Relaxed structures from a DFT study of Fe on Ga's site at the As core of the 90° Shockley partial in GaAs (F-43m)

They can include metastable forms and reference structures, such as a clean host or a free molecule. Learned potentials proposed many of the starting structures, and made any amorphous part.

The defect in the dipole's cell (As288FeGa287, charge -2, net moment 3 μB), relaxed in r2SCAN:
576
Lattice="19.6274 -19.6999 0.0151 21.968 19.6999 -0.0305 0 0 16.0337" pbc="T T T"
As 20.424 -16.828 0.012
Ga 22.714 -15.998 0.012
As 15.666 -13.544 0.009
As 22.619 -13.539 0.008
Ga 17.985 -12.72 0.012
As 10.979 -10.252 0.022
As 17.963 -10.256 0.008
Ga 20.282 -9.438 0.006
As 20.322 -6.978 0.006
As 27.208 -6.983 -0.003
Ga 22.64 -6.152 0.002
Ga 29.513 -6.177 0.014
Ga 8.596 -6.113 0.018
Ga 15.702 -6.14 0
As 36.228 -3.8 0
As 8.504 -3.656 0.018
As 22.764 -3.693 0
As 29.587 -3.727 0.002
Ga 3.809 -2.864 0.016
Ga 18.191 -2.869 0
As 18.534 -0.425 0
Ga 1.107 0.413 0.026
As 35.412 2.794 -0.009
As 21.143 2.868 -0.005
As 14.359 3.002 -0.01
Ga 30.598 3.63 0.039
Ga 23.478 3.703 -0.009
Ga 37.713 3.689 -0.014
Ga 16.642 3.751 -0.001
As 30.591 6.122 0.032
As 16.711 6.186 0.004
As 23.585 6.16 -0.004
Ga 19.006 6.99 -0.003
Ga 25.919 6.972 -0.001
Ga 32.932 6.952 -0.006
As 12.132 9.415 -0.015
As 19.024 9.435 0.002
As 25.949 9.436 -0.002
Ga 14.428 10.217 0.024
Ga 21.322 10.263 -0.006
Ga 28.274 10.265 0.01
As 21.281 12.717 -0.008
As 28.246 12.73 -0.006
Ga 16.686 13.47 -0.003
Ga 23.583 13.543 -0.011
As 23.475 15.998 -0.019
Ga 18.844 16.799 -0.014
As 3.45 -0.414 0.081
Ga 7.909 0.4 0.058
As 14.4 12.651 0.064
Ga 31.895 -2.931 0.2
Ga 13.888 0.62 0.27
As 32.438 -0.546 0.605
Ga 11.644 0.611 1.302
As 34.725 -0.606 1.795
Ga 12.178 -6.049 1.943
As 12.241 -3.566 1.852
As 28.797 -0.47 1.936
Ga 24.328 0.421 1.929
As 10.968 2.933 1.894
Ga 8.702 7.016 1.944
As 16.967 -16.824 2.009
Ga 19.269 -15.992 2.016
As 19.162 -13.537 2.012
As 26.044 -13.504 1.988
Ga 14.458 -12.756 2.014
Ga 21.467 -12.717 2.01
As 14.462 -10.268 2.009
As 21.436 -10.261 2.007
As 28.306 -10.253 1.987
Ga 30.616 -9.496 1.999
Ga 9.817 -9.389 2.029
Ga 16.795 -9.438 2.014
Ga 23.739 -9.432 2.006
As 30.61 -7.072 2.004
As 16.838 -6.967 2.019
As 23.77 -6.98 2.004
As 9.829 -6.895 2.017
Ga 19.175 -6.154 2.012
Ga 26.077 -6.168 1.997
As 5.026 -3.667 2.028
As 19.305 -3.694 2.017
As 26.173 -3.715 1.993
Ga 35.116 -3.006 2.021
Ga 21.644 -2.859 2.001
Ga 28.482 -2.921 1.997
Ga 14.685 -2.808 1.979
As 21.969 -0.412 1.987
Ga 17.501 0.41 2.031
Ga 39.273 0.42 1.977
As 4.234 2.873 2
As 17.717 2.868 2.003
As 24.637 2.87 1.987
Ga 34.134 3.541 1.999
Ga 20.022 3.696 2.002
Ga 27.017 3.66 1.987
Ga 6.488 3.755 1.961
Ga 13.211 3.822 1.968
As 27.09 6.136 1.999
As 34.094 6.058 1.99
As 13.269 6.24 2
As 20.13 6.151 2.002
Ga 15.574 6.988 2.009
Ga 22.439 6.984 2.001
Ga 29.438 6.952 2.038
As 15.58 9.422 2.023
As 22.474 9.443 2.001
As 29.46 9.44 2.017
Ga 17.872 10.24 2.009
Ga 24.789 10.27 2.001
As 17.833 12.682 2.009
As 24.762 12.732 1.996
Ga 20.115 13.524 1.998
Ga 27.079 13.572 2.002
As 20.008 15.974 1.988
Ga 22.284 16.815 1.984
As 21.964 19.271 1.99
Ga 32.894 -6.275 2.11
Ga 7.346 -2.789 2.065
As 15.211 -0.398 2.059
Ga 4.649 0.425 2.067
As 31.695 2.756 2.107
As 32.86 -3.853 2.219
As 7.034 -0.335 2.203
Ga 31.085 0.339 2.402
As 11.755 -0.359 3.632
Ga 11.192 -2.748 3.913
As 38.106 -0.432 3.939
Ga 27.661 0.398 3.894
Ga 35.718 0.389 3.865
Ga 9.856 3.805 3.924
As 9.845 6.236 3.941
As 20.432 -16.825 4.019
Ga 22.723 -15.996 4.022
As 15.67 -13.55 4.015
As 22.614 -13.544 4.014
Ga 17.99 -12.724 4.015
Ga 24.905 -12.72 4.007
As 10.98 -10.266 4.026
As 17.968 -10.262 4.013
As 24.864 -10.274 4.007
Ga 27.16 -9.472 3.996
Ga 13.301 -9.392 4.004
Ga 20.286 -9.442 4.011
As 20.328 -6.984 4.01
As 27.161 -7.04 4.003
As 13.323 -6.9 3.983
Ga 29.472 -6.321 4.007
Ga 22.642 -6.153 4.006
Ga 15.679 -6.11 4.02
Ga 8.674 -5.999 4.028
As 29.464 -3.91 3.994
As 36.243 -3.774 4.036
As 22.765 -3.698 4.001
As 15.777 -3.643 4.03
As 8.701 -3.491 4.032
Ga 3.784 -2.875 4.021
Ga 25.083 -2.874 3.994
Ga 18.161 -2.85 4.017
As 3.447 -0.42 4.02
As 25.352 -0.421 3.971
Ga 1.127 0.419 4
Ga 14.053 0.397 4.046
Ga 20.871 0.418 4.022
As 28.154 2.826 4.019
As 35.411 2.84 3.993
As 14.284 2.871 3.956
As 21.155 2.869 4.003
As 7.572 3.001 3.99
Ga 16.58 3.684 4
Ga 23.49 3.699 3.994
Ga 37.739 3.687 3.979
As 16.681 6.138 4.01
As 23.598 6.162 4
Ga 32.94 6.934 4.002
Ga 12.136 7.023 4.002
Ga 18.982 6.959 4.005
Ga 25.931 6.984 3.998
As 12.128 9.448 4.008
As 19.012 9.41 4.007
As 25.971 9.457 4
Ga 14.439 10.202 4.036
Ga 21.31 10.249 4.005
Ga 28.302 10.306 4.01
As 21.273 12.704 4.001
As 28.306 12.791 4.001
Ga 16.691 13.483 4.022
Ga 23.573 13.532 3.998
As 23.458 15.986 3.99
Ga 18.855 16.817 3.988
As 18.521 -0.407 4.076
Ga 30.586 3.595 4.109
As 30.595 6.092 4.066
As 14.422 12.628 4.073
Ga 31.681 -3.034 4.225
Ga 8.072 0.612 4.289
As 31.154 -0.636 4.753
Ga 10.309 0.603 5.326
As 28.854 -0.619 5.768
As 34.795 -0.479 5.928
Ga 39.264 0.415 5.942
As 10.939 2.926 5.905
As 16.954 -16.829 6.021
Ga 19.263 -16.001 6.024
As 19.156 -13.543 6.023
As 26.042 -13.502 6.025
Ga 14.501 -12.711 6.019
Ga 21.463 -12.725 6.021
As 21.429 -10.268 6.018
As 28.308 -10.257 6.001
As 14.481 -10.239 6.006
Ga 30.61 -9.475 6.029
Ga 9.818 -9.397 6.029
Ga 16.811 -9.427 6.016
Ga 23.731 -9.442 6.01
As 16.853 -6.966 6.01
As 23.756 -6.993 6.013
As 30.605 -7.048 6.036
As 9.828 -6.902 6.029
Ga 19.187 -6.153 6.013
Ga 26.063 -6.198 6.01
Ga 12.174 -6.053 6.008
As 26.132 -3.754 6.01
As 5.001 -3.695 6.016
As 19.318 -3.698 6.008
As 12.228 -3.564 6.005
Ga 28.435 -3.022 5.985
Ga 21.656 -2.865 6.008
Ga 35.082 -2.941 6.018
Ga 7.307 -2.808 6.014
As 21.988 -0.418 6.016
Ga 24.311 0.434 5.996
As 4.23 2.878 6.015
As 17.694 2.864 6.011
As 24.624 2.881 6.006
Ga 13.23 3.716 5.969
Ga 20.013 3.684 6.003
Ga 26.988 3.691 5.998
Ga 34.236 3.673 6.034
Ga 6.494 3.758 6.019
As 20.124 6.143 6.008
As 34.15 6.143 6.011
As 13.256 6.165 5.99
As 27.08 6.157 6.011
Ga 8.707 7.006 5.963
Ga 15.555 6.961 6.016
Ga 22.436 6.973 6.003
Ga 29.427 6.967 6.043
As 15.574 9.402 6.037
As 22.47 9.432 6.006
As 29.456 9.45 6.02
Ga 17.87 10.22 6.012
Ga 24.786 10.256 6.003
As 17.842 12.663 6.013
As 24.753 12.716 5.999
Ga 20.118 13.527 6.005
Ga 27.066 13.552 5.997
As 20.011 15.983 5.995
Ga 22.29 16.824 5.995
As 21.989 19.285 5.977
Ga 32.903 -6.282 6.09
Ga 14.64 -2.781 6.056
As 6.753 -0.398 6.094
Ga 4.472 0.415 6.057
Ga 17.322 0.419 6.071
As 31.908 2.814 6.143
As 32.868 -3.854 6.165
As 14.929 -0.33 6.197
Ga 32.554 0.423 6.449
As 10.2 -0.385 7.635
Ga 10.815 -2.772 7.912
As 25.503 -0.42 7.941
Ga 27.904 0.411 7.905
Ga 35.923 0.375 7.902
Ga 9.87 3.774 7.925
As 20.426 -16.826 8.032
Ga 22.716 -15.997 8.03
As 15.673 -13.537 8.03
As 22.62 -13.538 8.025
Ga 17.992 -12.715 8.03
Ga 24.902 -12.677 8.017
As 10.979 -10.256 8.039
As 17.965 -10.253 8.026
As 24.877 -10.234 8.016
Ga 13.311 -9.42 8.016
Ga 20.285 -9.436 8.023
Ga 27.183 -9.432 8.005
As 20.324 -6.976 8.023
As 27.204 -6.986 8.016
As 13.354 -6.944 7.991
Ga 22.642 -6.152 8.019
Ga 29.51 -6.191 8.036
Ga 8.596 -6.113 8.034
Ga 15.702 -6.141 8.017
As 36.227 -3.795 8.009
As 8.504 -3.656 8.034
As 15.831 -3.684 8.012
As 22.766 -3.692 8.017
As 29.566 -3.738 8.031
Ga 3.812 -2.863 8.033
Ga 18.192 -2.869 8.017
Ga 25.089 -2.861 8.011
As 18.532 -0.424 8.016
As 38.229 -0.439 7.974
Ga 1.116 0.416 8.045
Ga 20.854 0.419 7.999
As 35.438 2.817 8.028
As 7.627 2.881 8
As 21.142 2.869 8.011
As 28.189 2.855 7.982
As 14.358 3.002 8.007
Ga 23.476 3.704 8.008
Ga 37.745 3.7 8.011
Ga 16.641 3.751 8.016
As 30.6 6.102 8.043
As 9.839 6.208 7.961
As 16.71 6.186 8.022
As 23.584 6.161 8.012
Ga 32.939 6.948 8.02
Ga 12.137 6.985 7.992
Ga 19.006 6.988 8.014
Ga 25.916 6.974 8.016
As 12.133 9.414 8.003
As 19.026 9.432 8.019
As 25.948 9.437 8.013
Ga 14.43 10.211 8.042
Ga 21.323 10.262 8.011
Ga 28.273 10.267 8.022
As 21.284 12.715 8.008
As 28.246 12.731 8.009
Ga 16.688 13.466 8.009
Ga 23.585 13.542 8.005
As 23.479 15.997 7.998
Ga 18.848 16.797 8.001
As 3.456 -0.413 8.099
Ga 7.91 0.4 8.075
Ga 30.602 3.608 8.106
As 14.403 12.646 8.085
Ga 31.883 -3.008 8.229
Ga 13.887 0.62 8.287
As 32.428 -0.62 8.734
Ga 11.644 0.611 9.319
As 34.715 -0.613 9.781
As 12.242 -3.565 9.868
Ga 24.324 0.425 9.949
As 10.968 2.933 9.912
As 16.971 -16.822 10.038
Ga 19.273 -15.991 10.038
As 19.163 -13.536 10.032
As 26.043 -13.504 10.006
Ga 14.46 -12.755 10.037
Ga 21.468 -12.717 10.028
As 14.462 -10.267 10.028
As 21.437 -10.261 10.025
As 28.306 -10.255 10.005
Ga 30.615 -9.499 10.018
Ga 9.818 -9.388 10.046
Ga 16.795 -9.437 10.033
Ga 23.739 -9.431 10.024
As 30.607 -7.075 10.027
As 16.839 -6.967 10.036
As 23.77 -6.98 10.022
As 9.829 -6.894 10.033
Ga 19.176 -6.154 10.029
Ga 26.077 -6.168 10.018
Ga 12.178 -6.048 9.96
As 5.027 -3.667 10.045
As 19.306 -3.693 10.033
As 26.173 -3.714 10.014
Ga 35.1 -3.032 10.028
Ga 21.645 -2.859 10.018
Ga 28.48 -2.92 10.038
Ga 14.685 -2.808 9.995
As 28.8 -0.469 9.968
As 21.968 -0.411 10
Ga 17.501 0.411 10.047
Ga 39.277 0.424 9.996
As 4.235 2.873 10.019
As 17.716 2.868 10.02
As 24.637 2.873 10
Ga 34.137 3.546 10.04
Ga 20.021 3.696 10.019
Ga 27.016 3.666 10.016
Ga 6.489 3.755 9.978
Ga 13.21 3.822 9.985
As 27.089 6.141 10.012
As 34.096 6.061 10.018
As 13.269 6.24 10.018
As 20.13 6.151 10.019
Ga 8.701 7.015 9.962
Ga 15.574 6.987 10.026
Ga 22.439 6.984 10.018
Ga 29.437 6.955 10.049
As 15.581 9.421 10.042
As 22.474 9.443 10.018
As 29.46 9.443 10.024
Ga 17.873 10.238 10.023
Ga 24.789 10.27 10.017
As 17.835 12.681 10.022
As 24.763 12.732 10.013
Ga 20.117 13.522 10.013
Ga 27.08 13.573 10.018
As 20.01 15.972 10.002
Ga 22.286 16.815 9.998
As 21.966 19.272 10.002
Ga 32.892 -6.288 10.133
Ga 7.347 -2.789 10.082
As 15.211 -0.398 10.076
Ga 4.652 0.425 10.086
As 7.036 -0.335 10.221
As 31.697 2.764 10.16
As 32.847 -3.865 10.261
Ga 31.061 0.359 10.52
As 11.755 -0.359 11.649
Ga 11.192 -2.748 11.93
As 38.094 -0.438 11.935
Ga 27.654 0.405 11.929
Ga 9.856 3.805 11.941
As 20.433 -16.826 12.039
Ga 22.723 -15.996 12.04
As 15.665 -13.555 12.036
As 22.614 -13.545 12.032
Ga 17.984 -12.727 12.034
Ga 24.905 -12.72 12.025
As 10.98 -10.26 12.043
As 17.966 -10.265 12.031
As 24.864 -10.274 12.025
Ga 27.16 -9.47 12.015
Ga 13.301 -9.389 12.023
Ga 20.284 -9.444 12.029
As 20.326 -6.985 12.027
As 27.162 -7.039 12.022
As 13.323 -6.897 12
Ga 29.471 -6.311 12.029
Ga 22.641 -6.153 12.024
Ga 15.679 -6.109 12.038
Ga 8.674 -5.999 12.044
As 29.474 -3.902 12.024
As 36.242 -3.78 12.045
As 22.763 -3.698 12.019
As 15.778 -3.642 12.047
As 8.701 -3.49 12.049
Ga 3.784 -2.876 12.037
Ga 25.081 -2.871 12.015
Ga 18.161 -2.85 12.034
As 3.445 -0.421 12.036
As 25.347 -0.419 11.985
Ga 1.125 0.418 12.017
Ga 20.872 0.418 12.039
Ga 35.695 0.373 11.968
As 28.157 2.835 12.033
As 35.391 2.827 12.033
As 14.284 2.871 11.973
As 21.155 2.87 12.019
As 7.572 3 12.007
Ga 16.58 3.684 12.018
Ga 23.491 3.699 12.011
Ga 37.718 3.68 12.004
As 16.681 6.139 12.028
As 9.845 6.236 11.958
As 23.599 6.162 12.016
Ga 32.935 6.941 12.031
Ga 12.136 7.022 12.019
Ga 18.982 6.96 12.022
Ga 25.932 6.985 12.017
As 12.129 9.447 12.026
As 19.012 9.411 12.024
As 25.972 9.458 12.016
Ga 21.31 10.249 12.022
Ga 28.302 10.306 12.024
As 21.272 12.704 12.018
As 28.307 12.791 12.015
Ga 16.69 13.482 12.031
Ga 23.572 13.532 12.014
As 23.457 15.986 12.006
Ga 18.852 16.814 11.998
As 18.522 -0.407 12.092
Ga 14.054 0.397 12.063
As 30.586 6.12 12.071
Ga 14.438 10.205 12.055
As 14.421 12.629 12.098
Ga 30.594 3.635 12.177
Ga 31.672 -2.966 12.259
Ga 8.072 0.611 12.307
As 31.255 -0.574 12.832
Ga 10.309 0.603 13.344
As 28.864 -0.611 13.772
As 10.94 2.926 13.922
As 16.945 -16.835 14.038
Ga 19.253 -16.005 14.041
As 19.152 -13.547 14.041
As 26.042 -13.502 14.042
Ga 14.483 -12.717 14.037
Ga 21.459 -12.727 14.038
As 21.427 -10.27 14.036
As 28.308 -10.256 14.018
As 14.478 -10.242 14.023
Ga 30.61 -9.471 14.045
Ga 9.818 -9.392 14.047
Ga 16.807 -9.43 14.033
Ga 23.729 -9.443 14.027
As 16.852 -6.967 14.027
As 23.755 -6.994 14.03
As 9.828 -6.898 14.046
Ga 19.185 -6.154 14.03
Ga 26.06 -6.196 14.028
Ga 12.175 -6.051 14.025
As 26.132 -3.754 14.027
As 5 -3.697 14.033
As 19.316 -3.699 14.025
As 12.229 -3.563 14.022
Ga 28.43 -3 14.004
Ga 21.654 -2.865 14.025
Ga 35.105 -2.927 14.036
Ga 7.306 -2.809 14.032
As 34.737 -0.519 13.966
As 21.987 -0.419 14.033
Ga 24.311 0.432 14.016
Ga 39.246 0.405 13.959
As 4.23 2.878 14.032
As 17.695 2.864 14.028
As 24.622 2.88 14.022
Ga 13.231 3.717 13.986
Ga 20.015 3.685 14.02
Ga 26.986 3.69 14.014
Ga 6.494 3.758 14.036
As 20.125 6.144 14.025
As 34.138 6.125 14.028
As 13.256 6.165 14.007
As 27.081 6.158 14.027
Ga 8.706 7.007 13.98
Ga 15.554 6.963 14.033
Ga 22.438 6.973 14.02
As 22.471 9.432 14.023
As 29.455 9.459 14.037
Ga 17.869 10.224 14.029
Ga 24.786 10.256 14.021
As 17.837 12.666 14.029
As 24.752 12.716 14.017
Ga 20.114 13.529 14.021
Ga 27.066 13.549 14.014
As 20.006 15.983 14.011
Ga 22.284 16.824 14.01
As 21.979 19.283 13.988
As 30.606 -7.046 14.053
Ga 32.897 -6.255 14.107
Ga 14.64 -2.78 14.073
As 6.751 -0.399 14.111
Ga 4.469 0.414 14.074
Ga 17.324 0.419 14.088
As 31.825 2.76 14.145
Ga 34.136 3.632 14.057
Ga 29.426 6.98 14.06
As 15.574 9.403 14.055
As 32.877 -3.835 14.179
As 14.93 -0.33 14.214
Fe 32.586 0.453 14.49
As 10.199 -0.385 15.653
Ga 10.815 -2.772 15.929
Ga 35.901 0.342 15.905
Ga 27.917 0.403 15.88
Ga 9.871 3.774 15.942
Ga 24.901 -12.677 16.034
As 24.878 -10.233 16.033
Ga 13.31 -9.418 16.031
Ga 27.183 -9.428 16.021
As 13.354 -6.942 16.007
As 15.831 -3.683 16.029
Ga 25.086 -2.857 16.024
As 25.505 -0.419 15.961
As 38.224 -0.443 15.995
Ga 20.856 0.419 16.017
As 7.628 2.881 16.016
As 28.185 2.852 15.996
As 9.839 6.208 15.978
Ga 12.137 6.986 16.008
